Relaxed structures from a DFT study of an O vacancy near the interface of monoclinic HfO2(001) on amorphous SiO2

They can include metastable forms and reference structures, such as a clean host or a free molecule. Learned potentials proposed many of the starting structures, and made any amorphous part.

A periodic cell (Hf50O177Si39, charge +1, net moment 1 μB), relaxed in r2SCAN:
266
Lattice="11.4649 0 0 0.1224 11.5557 0 0 0 26.6217" pbc="T T T"
O 10.496 1.842 0.107
O 0.525 4.087 0.054
O 2.891 8.655 0.091
O 7.929 8.839 0.108
O 3.451 11.334 0.083
O 1.2 6.729 0.203
O 6.139 4.169 0.304
O 2.782 2.307 0.501
O 9.602 5.292 0.514
O 0.582 9.3 0.508
O 7.449 0.255 0.618
O 5.48 7.005 0.735
Hf 5.678 11.403 0.663
Hf 3.569 6.779 0.904
Hf 9.99 9.006 0.966
Hf 0.781 2.231 1.221
Hf 7.745 4.487 1.25
Hf 9.123 0.783 1.402
Hf 4.712 3.192 1.375
Hf 0.123 5.583 1.575
Hf 2.404 10.099 1.55
O 3.598 4.91 1.739
Hf 6.82 7.995 1.68
O 1.187 0.311 1.777
O 8.296 2.68 1.815
O 5.838 9.729 1.882
O 10.626 7.349 2.003
O 5.457 1.444 2.353
O 10.125 10.683 2.408
O 0.901 3.77 2.542
O 7.738 6.162 2.475
O 3.28 8.337 2.564
O 10.809 1.742 2.743
O 8.611 8.664 2.723
O 6.281 4.017 2.828
O 1.639 6.259 2.843
O 3.841 10.958 2.786
O 3.526 2.85 3.221
O 10.309 5.105 3.222
O 8.134 0.55 3.287
O 1.237 9.726 3.271
O 5.876 7.574 3.495
Hf 7.136 2.287 3.68
Hf 2.607 4.616 3.693
Hf 9.485 6.959 3.709
Hf 4.822 9.34 3.744
Hf 0.324 11.548 3.653
Hf 3.964 1.052 4.018
Hf 1.763 7.923 4.125
Hf 8.661 10.294 4.096
Hf 10.85 3.349 4.151
Hf 6.307 5.683 4.172
O 1.928 0.778 4.41
O 8.846 3.033 4.512
O 4.309 5.387 4.479
O 6.646 10.021 4.455
O 11.217 7.534 4.584
O 5.856 1.303 5.033
O 1.298 3.63 5.1
O 8.214 5.918 5.129
O 10.542 10.537 5.06
O 3.638 8.234 5.165
O 11.138 1.458 5.344
O 6.59 3.77 5.388
O 2.054 6.07 5.435
O 8.939 8.375 5.379
O 4.362 10.709 5.355
O 3.586 2.039 5.9
O 1.353 8.97 5.923
O 8.27 11.287 5.936
O 10.489 4.388 5.969
O 5.95 6.575 6.065
Hf 1.585 1.722 6.276
Hf 8.469 4.049 6.347
Hf 10.844 8.61 6.345
Hf 6.271 10.943 6.292
Hf 3.922 6.347 6.38
Hf 9.894 0.403 6.714
Hf 5.314 2.73 6.704
Hf 3.098 9.637 6.744
Hf 0.763 5.057 6.791
Hf 7.7 7.332 6.792
O 8.964 2.228 7.135
O 4.351 4.511 7.139
O 6.697 9.102 7.102
O 2.133 11.433 7.054
O 11.342 6.867 7.289
O 6.205 1.032 7.662
O 1.635 3.342 7.707
O 10.875 10.261 7.669
O 8.571 5.638 7.798
O 3.994 7.945 7.78
O 4.772 10.506 7.944
O 0.09 1.272 7.955
O 6.998 3.615 7.993
O 9.344 8.183 8.033
O 2.441 5.897 8.065
O 8.831 0.077 8.537
O 4.262 2.402 8.537
O 1.978 9.27 8.52
O 11.15 4.699 8.656
O 6.657 7.024 8.7
Hf 7.903 1.857 8.896
Hf 5.664 8.796 8.942
Hf 1.071 11.092 8.878
Hf 3.312 4.178 8.953
Hf 10.245 6.525 9.096
Hf 4.699 0.578 9.281
Hf 0.142 2.864 9.356
Hf 7.088 5.191 9.43
Hf 9.386 9.808 9.374
Hf 2.468 7.537 9.458
O 2.705 0.2 9.682
O 7.383 9.564 9.709
O 9.623 2.429 9.875
O 5.056 4.877 9.866
O 0.528 7.053 10.045
O 6.576 0.833 10.266
O 2.034 3.105 10.283
O 11.275 10.108 10.254
O 4.415 7.694 10.416
O 7.319 3.29 10.527
O 8.955 5.41 10.453
O 5.129 10.208 10.533
O 0.452 0.969 10.552
O 2.765 5.577 10.692
O 9.673 7.97 10.698
O 4.303 1.597 11.085
O 2.144 8.766 11.133
O 8.965 10.955 11.16
O 11.265 3.776 11.282
Hf 2.314 1.141 11.519
O 6.683 6.078 11.489
Hf 9.212 3.619 11.597
Hf 4.691 5.918 11.622
Hf 7.054 10.472 11.6
Hf 6.114 2.21 11.784
Hf 0.146 8.324 11.787
Hf 10.611 0.006 11.854
Hf 3.881 9.432 11.927
Hf 1.593 4.432 11.976
Hf 8.396 7.021 12.261
O 7.484 8.736 12.317
O 3.019 11.091 12.376
O 4.935 3.85 12.53
O 9.614 1.666 12.839
O 11.004 9.888 12.786
O 7.184 0.703 12.901
O 2.509 2.817 12.875
O 7.573 3.111 13.03
O 9.431 4.85 13.129
O 10.425 7.072 13.061
O 4.144 7.734 13.111
O 5.481 10.506 13.121
O 0.688 0.658 13.17
O 3.177 5.495 13.244
O 1.433 7.542 13.257
O 0.58 5.006 13.531
O 4.74 1.568 13.633
Si 3.966 3.033 13.57
Si 8.212 1.759 13.668
Si 2.822 6.991 13.717
Si 10.624 5.641 13.887
O 8.015 6.839 14.227
Si 5.051 0.039 14.276
O 1.724 9.89 14.359
Si 0.876 11.322 14.508
O 3.773 3.523 15.06
O 3.986 10.972 15.148
O 10.89 10.964 15.183
O 8.15 1.814 15.295
O 6.116 0.376 15.43
O 2.735 7.421 15.443
O 9.087 8.935 15.431
O 10.533 5.498 15.505
Si 8.159 7.594 15.619
Si 1.717 8.886 15.62
O 1.6 0.548 15.679
O 0.191 8.53 15.913
Si 10.422 9.627 15.992
O 6.687 7.994 16.15
Si 6.826 1.561 16.254
Si 2.944 11.256 16.335
O 5.944 2.958 16.413
Si 4.522 3.779 16.457
O 4.523 5.438 16.547
O 2.396 9.768 16.809
Si 3.605 6.73 16.886
O 8.764 6.706 16.861
Si 10.113 5.838 17.034
O 4.437 8.011 17.334
O 3.518 0.546 17.507
Si 6.018 8.394 17.548
O 10.194 10.043 17.517
O 3.558 3.225 17.613
O 7.109 0.937 17.72
O 11.267 6.75 17.715
O 2.398 6.323 17.835
O 6.391 9.939 17.796
O 9.975 4.593 18.103
Si 3.142 1.866 18.389
O 1.564 1.811 18.674
Si 1.028 6.469 18.713
Si 7.017 11.161 18.663
O 6.432 7.491 18.812
Si 10.066 10.575 19.025
O 10.837 0.351 19.202
O 8.476 10.812 19.3
O 0.674 5.115 19.52
Si 10.701 4.337 19.57
O 4.04 1.838 19.71
O 1.233 7.714 19.685
Si 0.401 1.465 19.756
O 5.895 11.371 19.806
O 10.979 2.795 19.912
O 10.698 9.458 20.018
O 7.408 5.678 20.374
Si 6.55 7.065 20.362
Si 0.683 8.946 20.546
O 1.818 10.11 20.456
Si 4.836 0.811 20.67
O 9.813 4.872 20.816
O 1.145 0.987 21.133
O 5.112 6.678 21.069
O 3.662 0.035 21.512
O 5.92 1.659 21.505
Si 8.382 5.072 21.524
Si 2.185 11.252 21.563
O 5.167 4.112 21.863
O 7.737 3.659 22.065
O 0.536 8.495 22.091
Si 6.26 3.005 22.318
Si 4.953 5.654 22.324
O 8.469 6.208 22.704
O 3.527 5.782 23.026
O 1.71 10.644 23.013
Si 0.755 9.362 23.435
O 6.046 5.918 23.497
O 6.073 2.518 23.865
Si 7.427 6.618 23.906
O 10.789 9.831 23.993
O 7.128 8.168 24.231
O 10.114 0.716 24.34
O 11.26 2.987 24.409
O 1.717 4.706 24.377
Si 3.24 5.192 24.515
O 8.278 10.416 24.502
O 3.537 1.454 24.572
O 1.36 8.421 24.599
O 10.694 5.49 24.756
Si 9.8 10.782 24.819
Si 4.826 2.451 24.877
O 4.169 3.917 24.91
Si 0.337 4.367 25.065
Si 11.096 1.619 25.205
O 8.096 6 25.259
Si 7.272 9.406 25.286
O 3.494 6.267 25.641
O 1.13 1.065 25.664
O 5.935 10.189 25.703
Si 9.639 6.194 25.755
Si 2.767 1.103 25.961
O 10.105 7.701 26.003
Si 1.394 8.217 26.194
O 5.228 1.839 26.347
O 9.966 10.775 26.439

A periodic cell (Hf50O177Si39, charge +2), relaxed in r2SCAN:
266
Lattice="11.4649 0 0 0.1224 11.5557 0 0 0 26.6217" pbc="T T T"
O 9.123 5.386 0.041
O 7.846 8.759 0.001
O 10.48 1.785 0.145
O 0.365 4.1 0.139
O 2.904 8.654 0.11
O 3.423 11.35 0.101
O 1.224 6.728 0.235
O 6.117 4.176 0.333
O 2.763 2.331 0.518
O 0.577 9.275 0.542
O 7.438 0.185 0.666
O 5.481 6.97 0.711
Hf 5.653 11.391 0.731
Hf 3.581 6.771 0.938
Hf 9.975 8.979 0.927
Hf 7.745 4.467 1.239
Hf 0.763 2.211 1.256
Hf 9.105 0.753 1.433
Hf 4.72 3.184 1.431
Hf 0.204 5.599 1.631
Hf 2.41 10.094 1.573
Hf 6.827 7.949 1.661
O 1.189 0.299 1.794
O 8.289 2.649 1.824
O 3.594 4.902 1.772
O 10.555 7.26 1.919
O 5.844 9.675 1.879
O 5.461 1.413 2.387
O 10.132 10.65 2.407
O 7.737 6.124 2.487
O 0.935 3.741 2.583
O 3.282 8.31 2.582
O 8.614 8.636 2.692
O 10.81 1.723 2.769
O 3.876 10.935 2.78
O 6.255 3.98 2.861
O 1.651 6.24 2.874
O 10.281 5.053 3.146
O 8.146 0.527 3.32
O 3.548 2.83 3.263
O 1.26 9.717 3.297
O 5.875 7.534 3.482
Hf 7.149 2.271 3.706
Hf 2.625 4.581 3.741
Hf 9.471 6.923 3.696
Hf 0.329 11.53 3.676
Hf 4.845 9.305 3.756
Hf 3.981 1.02 4.052
Hf 8.676 10.261 4.105
Hf 10.862 3.329 4.169
Hf 6.317 5.651 4.188
Hf 1.78 7.917 4.16
O 1.941 0.751 4.427
O 8.863 3.014 4.527
O 4.322 5.363 4.51
O 11.217 7.521 4.549
O 6.661 9.988 4.464
O 5.873 1.28 5.058
O 1.312 3.604 5.132
O 8.231 5.895 5.129
O 10.556 10.51 5.071
O 3.657 8.215 5.186
O 11.152 1.437 5.361
O 6.612 3.747 5.412
O 8.947 8.35 5.375
O 4.378 10.685 5.366
O 2.067 6.051 5.455
O 3.602 2.008 5.93
O 1.365 8.936 5.948
O 8.289 11.252 5.95
O 10.504 4.39 5.961
O 5.968 6.56 6.075
Hf 1.6 1.695 6.302
Hf 6.29 10.92 6.309
Hf 8.488 4.027 6.367
Hf 3.94 6.326 6.406
Hf 10.85 8.585 6.353
Hf 9.908 0.374 6.735
Hf 5.336 2.704 6.73
Hf 0.78 5.034 6.816
Hf 7.715 7.312 6.807
Hf 3.119 9.615 6.772
O 6.72 9.084 7.124
O 2.147 11.403 7.071
O 8.988 2.206 7.151
O 4.374 4.49 7.161
O 11.355 6.846 7.295
O 6.228 1.004 7.683
O 1.656 3.316 7.731
O 10.896 10.23 7.683
O 8.588 5.619 7.805
O 4.016 7.921 7.804
O 0.11 1.245 7.977
O 7.022 3.591 8.013
O 4.79 10.483 7.963
O 2.459 5.875 8.086
O 9.362 8.161 8.054
O 8.854 0.051 8.559
O 4.294 2.384 8.566
O 2.008 9.25 8.554
O 11.166 4.676 8.667
O 6.676 7.003 8.715
Hf 7.927 1.834 8.917
Hf 1.092 11.068 8.903
Hf 3.341 4.158 8.975
Hf 5.69 8.776 8.966
Hf 10.267 6.505 9.12
Hf 4.724 0.554 9.306
Hf 0.166 2.841 9.376
Hf 7.117 5.172 9.445
Hf 9.412 9.783 9.405
Hf 2.49 7.511 9.486
O 2.726 0.188 9.699
O 7.408 9.536 9.746
O 9.646 2.409 9.893
O 5.086 4.863 9.89
O 0.548 7.029 10.073
O 6.603 0.815 10.29
O 2.063 3.081 10.302
O 11.303 10.084 10.28
O 4.443 7.68 10.443
O 7.345 3.273 10.546
O 8.982 5.381 10.454
O 0.477 0.95 10.584
O 5.154 10.192 10.559
O 2.796 5.558 10.711
O 9.696 7.944 10.741
O 4.33 1.569 11.116
O 2.171 8.706 11.186
O 8.995 10.934 11.19
O 11.294 3.756 11.296
Hf 2.342 1.119 11.545
O 6.719 6.074 11.521
Hf 9.238 3.607 11.608
Hf 4.727 5.905 11.645
Hf 7.08 10.461 11.628
Hf 6.141 2.198 11.805
Hf 0.182 8.297 11.836
Hf 10.766 11.543 11.887
Hf 1.631 4.404 11.98
Hf 3.912 9.408 11.956
Hf 8.412 7.02 12.325
O 7.509 8.735 12.375
O 3.018 11.054 12.386
O 4.964 3.846 12.546
O 11.047 9.865 12.813
O 7.211 0.69 12.927
O 9.644 1.653 12.858
O 2.544 2.798 12.904
O 7.607 3.1 13.047
O 9.447 4.87 13.133
O 10.448 7.086 13.127
O 0.701 0.639 13.231
O 4.193 7.721 13.152
O 5.49 10.503 13.154
O 3.208 5.486 13.268
O 1.477 7.563 13.391
O 0.612 5.014 13.509
Si 4 3.035 13.595
O 4.796 1.581 13.66
Si 8.243 1.747 13.685
Si 2.878 6.978 13.775
Si 10.659 5.63 13.89
Si 5.08 0.05 14.302
O 8.007 6.846 14.307
O 1.758 9.892 14.424
Si 0.874 11.299 14.566
O 3.81 3.525 15.088
O 10.88 10.904 15.209
O 3.98 11.06 15.17
O 8.182 1.803 15.313
O 6.155 0.347 15.461
O 10.6 5.441 15.504
O 2.852 7.415 15.533
O 9.129 8.845 15.609
Si 8.196 7.504 15.741
Si 1.786 8.867 15.667
O 1.556 0.511 15.78
O 0.267 8.522 16.015
Si 10.472 9.59 16.081
Si 6.863 1.541 16.273
O 5.975 2.931 16.444
O 6.758 7.843 16.411
Si 2.952 11.258 16.383
Si 4.56 3.757 16.489
O 4.583 5.412 16.613
O 2.509 9.733 16.846
O 8.809 6.542 16.925
Si 10.194 5.737 17.032
Si 3.672 6.7 16.982
O 3.502 0.538 17.579
O 3.589 3.214 17.648
O 4.548 7.88 17.627
O 10.279 10.076 17.594
O 7.154 0.928 17.746
O 11.309 6.68 17.732
Si 6.109 8.362 17.772
O 2.442 6.275 17.901
O 6.452 9.924 17.851
O 10.105 4.465 18.079
Si 3.154 1.873 18.441
Si 1.063 6.467 18.75
Si 7.063 11.169 18.702
O 1.577 1.872 18.759
Si 10.11 10.608 19.094
O 6.614 7.72 19.22
O 10.857 0.398 19.297
O 8.515 10.83 19.357
Si 10.752 4.322 19.582
O 0.682 5.157 19.63
O 1.252 7.752 19.669
O 4.062 1.837 19.761
O 5.922 11.362 19.829
Si 0.44 1.491 19.854
O 7.133 5.191 19.886
O 11.02 2.826 20.081
O 10.726 9.49 20.097
Si 6.507 6.619 20.352
O 1.854 10.127 20.489
Si 0.721 8.961 20.574
Si 4.859 0.79 20.695
O 9.68 4.933 20.685
Si 8.161 4.923 21.129
O 5.085 6.528 21.094
O 1.199 0.997 21.211
O 5.963 1.626 21.528
O 3.706 0.015 21.558
Si 2.226 11.248 21.616
O 7.662 6.578 21.744
O 5.104 4.026 21.964
O 7.678 3.71 22.066
O 0.6 8.47 22.109
Si 6.235 2.945 22.385
Si 4.839 5.556 22.405
O 3.418 5.706 23.083
O 1.748 10.627 23.055
O 5.968 5.937 23.515
Si 7.26 6.873 23.506
Si 0.776 9.352 23.454
O 6.134 2.448 23.92
O 10.789 9.827 23.946
O 6.894 8.322 24.051
O 8.532 6.272 24.223
O 10.103 0.697 24.346
O 11.108 3.023 24.484
O 8.27 10.393 24.464
O 3.561 1.477 24.609
O 1.795 4.412 24.556
Si 3.236 5.103 24.604
O 1.361 8.419 24.628
O 10.928 5.619 24.729
Si 9.793 10.753 24.8
Si 4.874 2.425 24.937
O 4.305 3.926 24.91
Si 0.323 4.341 25.133
Si 11.052 1.616 25.232
Si 7.193 9.454 25.242
Si 9.646 6.316 25.428
O 1.119 1.118 25.653
O 3.458 6.233 25.671
O 5.893 10.264 25.691
O 10.1 7.776 25.899
Si 2.753 1.126 25.98
Si 1.408 8.214 26.221
O 5.247 1.827 26.409
O 9.942 10.728 26.418

A periodic cell (Hf50O177Si39, charge +1, net moment 1 μB), relaxed in r2SCAN:
266
Lattice="11.4649 0 0 0.1224 11.5557 0 0 0 26.6217" pbc="T T T"
O 10.483 1.808 0.115
O 0.475 4.07 0.07
O 2.87 8.636 0.091
O 7.904 8.816 0.095
O 3.438 11.327 0.08
O 1.157 6.72 0.193
O 6.161 4.165 0.308
O 2.772 2.305 0.496
O 9.585 5.308 0.49
O 0.571 9.299 0.513
O 7.442 0.234 0.626
O 5.444 7.006 0.747
Hf 5.664 11.401 0.699
Hf 3.537 6.776 0.954
Hf 9.977 9.005 0.971
Hf 0.771 2.226 1.229
Hf 7.76 4.477 1.266
Hf 9.111 0.771 1.411
Hf 4.728 3.189 1.384
Hf 2.402 10.096 1.549
Hf 0.115 5.58 1.583
O 3.611 4.893 1.748
Hf 6.81 7.975 1.681
O 1.189 0.31 1.774
O 8.305 2.67 1.821
O 5.849 9.718 1.888
O 10.611 7.341 1.99
O 5.466 1.441 2.356
O 10.126 10.677 2.399
O 0.908 3.767 2.549
O 7.737 6.157 2.477
O 3.287 8.346 2.565
O 10.812 1.738 2.748
O 8.604 8.661 2.718
O 6.287 4.008 2.835
O 1.668 6.266 2.809
O 3.859 10.964 2.768
O 3.539 2.847 3.226
O 10.308 5.103 3.219
O 8.135 0.547 3.292
O 1.249 9.732 3.27
O 5.877 7.571 3.499
Hf 7.145 2.286 3.698
Hf 2.617 4.613 3.696
Hf 9.487 6.965 3.712
Hf 4.836 9.346 3.749
Hf 0.336 11.552 3.658
Hf 3.972 1.05 4.029
Hf 1.773 7.927 4.127
Hf 8.667 10.291 4.101
Hf 10.86 3.347 4.16
Hf 6.316 5.681 4.183
O 1.939 0.779 4.414
O 8.856 3.029 4.515
O 4.32 5.381 4.481
O 6.654 10.022 4.46
O 11.225 7.556 4.555
O 5.865 1.307 5.037
O 10.551 10.545 5.048
O 1.314 3.631 5.107
O 8.224 5.923 5.126
O 3.65 8.242 5.161
O 11.155 1.465 5.345
O 4.373 10.722 5.348
O 6.605 3.774 5.4
O 2.062 6.075 5.412
O 8.949 8.383 5.372
O 3.6 2.046 5.91
O 1.367 8.972 5.918
O 8.284 11.295 5.932
O 10.503 4.38 5.963
O 5.959 6.587 6.061
Hf 1.598 1.734 6.292
Hf 10.855 8.619 6.339
Hf 6.283 10.959 6.299
Hf 8.485 4.05 6.356
Hf 3.929 6.353 6.378
Hf 9.911 0.412 6.713
Hf 5.323 2.742 6.725
Hf 3.112 9.65 6.743
Hf 0.781 5.057 6.788
Hf 7.707 7.341 6.793
O 8.983 2.235 7.142
O 4.376 4.529 7.149
O 6.722 9.119 7.104
O 2.154 11.448 7.055
O 11.319 6.848 7.226
O 10.89 10.274 7.648
O 6.222 1.046 7.665
O 1.667 3.349 7.727
O 8.588 5.648 7.784
O 4.013 7.954 7.772
O 4.79 10.521 7.937
O 0.112 1.288 7.962
O 7.029 3.624 8.013
O 2.453 5.919 8.038
O 9.36 8.192 8.031
O 8.834 0.081 8.525
O 2.014 9.297 8.505
O 4.29 2.426 8.562
O 11.167 4.704 8.634
O 6.678 7.029 8.694
Hf 7.926 1.872 8.915
Hf 5.679 8.806 8.942
Hf 1.108 11.115 8.888
Hf 3.336 4.207 8.976
Hf 10.247 6.513 9.062
Hf 4.718 0.592 9.3
Hf 0.178 2.888 9.386
Hf 7.124 5.203 9.444
Hf 2.509 7.555 9.446
Hf 9.392 9.832 9.35
O 2.725 0.24 9.705
O 7.406 9.528 9.732
O 9.654 2.433 9.889
O 5.118 4.887 9.871
O 0.54 7.122 9.902
O 11.269 10.127 10.208
O 6.606 0.842 10.262
O 2.051 3.163 10.332
O 8.984 5.394 10.433
O 4.44 7.73 10.404
O 5.152 10.229 10.513
O 0.482 0.992 10.558
O 7.356 3.295 10.561
O 2.848 5.594 10.623
O 9.698 7.931 10.723
O 4.342 1.6 11.116
O 2.121 8.875 11.093
O 8.977 10.961 11.137
O 11.276 3.862 11.275
O 6.736 6.127 11.538
Hf 2.334 1.218 11.562
Hf 9.239 3.621 11.613
Hf 4.734 5.929 11.618
Hf 7.075 10.451 11.604
Hf 0.137 8.28 11.683
Hf 6.152 2.201 11.808
Hf 10.757 11.544 11.83
Hf 3.856 9.484 11.898
Hf 1.593 4.585 12.025
Hf 8.465 7.035 12.336
O 7.554 8.752 12.389
O 3.043 11.157 12.411
O 5.037 3.854 12.502
O 1.493 6.883 12.51
O 11.012 9.851 12.72
O 9.646 1.643 12.827
O 7.209 0.665 12.892
O 2.579 2.906 12.916
O 4.002 7.766 13.04
O 0.707 0.687 13.148
O 7.623 3.069 13.09
O 9.396 4.929 13.114
O 10.545 7.07 13.121
O 5.465 10.502 13.074
O 3.316 5.422 13.265
Si 4.044 3.139 13.596
Si 2.71 6.906 13.566
O 4.767 1.602 13.708
Si 8.251 1.689 13.67
O 0.534 4.792 13.658
Si 10.646 5.601 13.912
Si 5.009 0.015 14.239
O 1.573 9.832 14.277
O 8.261 6.959 14.365
Si 0.845 11.32 14.461
O 2.206 7.384 15.041
O 4.087 3.701 15.088
O 3.945 10.93 15.105
O 10.805 11.097 15.078
O 8.182 1.617 15.302
O 6.136 0.135 15.386
O 10.511 5.45 15.528
Si 1.543 8.785 15.524
O 8.924 9.242 15.601
O 1.569 0.43 15.701
Si 8.403 7.702 15.754
O 11.456 8.668 15.958
Si 10.345 9.869 16.032
Si 6.886 1.253 16.25
Si 2.89 11.067 16.303
O 6.903 7.724 16.372
O 5.981 2.582 16.56
Si 4.636 3.486 16.577
O 2.365 9.57 16.699
O 4.405 7.705 16.909
O 9.271 7.045 16.998
Si 10.46 5.937 17.051
O 4.928 4.984 17.177
O 3.421 2.859 17.424
Si 5.872 8.226 17.425
O 0.464 6.508 17.514
O 10.258 10.428 17.534
O 3.418 0.22 17.594
O 7.188 0.555 17.682
Si 4.296 6.32 17.774
O 6.259 9.628 18.036
O 10.149 4.794 18.197
Si 3.039 1.601 18.36
O 2.916 6.073 18.501
O 1.472 1.587 18.718
O 5.652 7.011 18.712
Si 6.993 10.928 18.752
Si 1.348 6.409 18.863
Si 10.043 10.595 19.112
O 8.43 10.546 19.403
O 10.637 0.411 19.575
O 3.996 1.718 19.645
O 1.387 7.801 19.637
Si 10.773 4.444 19.677
O 0.723 5.246 19.79
Si 0.352 1.473 19.894
O 10.759 9.384 19.917
O 5.883 11.286 19.862
O 11.066 2.894 19.964
O 7.324 5.623 20.262
Si 6.357 6.911 20.266
Si 0.745 8.975 20.516
O 1.802 10.211 20.471
Si 4.815 0.773 20.666
O 9.76 4.918 20.852
O 5.085 6.68 21.232
O 1.156 1.061 21.261
O 5.898 1.687 21.429
Si 8.3 5.09 21.485
O 3.665 0.048 21.578
Si 2.179 11.298 21.633
O 5.115 4.113 21.899
O 7.678 3.683 22.043
O 0.577 8.504 22.054
Si 6.217 2.992 22.31
Si 4.897 5.615 22.46
O 8.279 6.292 22.594
O 3.455 5.764 23.096
O 1.707 10.637 23.054
Si 0.744 9.345 23.429
O 5.983 5.862 23.627
O 6.048 2.467 23.839
Si 7.358 6.635 23.917
O 10.757 9.8 23.942
O 7.035 8.176 24.23
O 10.104 0.681 24.33
O 11.169 2.976 24.427
O 1.702 4.586 24.415
O 8.257 10.385 24.486
O 3.527 1.44 24.575
Si 3.194 5.14 24.583
O 1.333 8.404 24.597
O 10.707 5.506 24.742
Si 9.782 10.745 24.802
Si 4.82 2.421 24.884
O 4.187 3.898 24.916
Si 0.291 4.336 25.08
Si 11.066 1.593 25.211
O 8.124 6.015 25.197
Si 7.235 9.409 25.295
O 1.116 1.07 25.649
O 3.438 6.217 25.699
Si 9.649 6.215 25.738
O 5.912 10.207 25.714
Si 2.749 1.097 25.965
O 10.102 7.723 25.982
Si 1.37 8.208 26.198
O 5.233 1.829 26.352
O 9.952 10.744 26.417
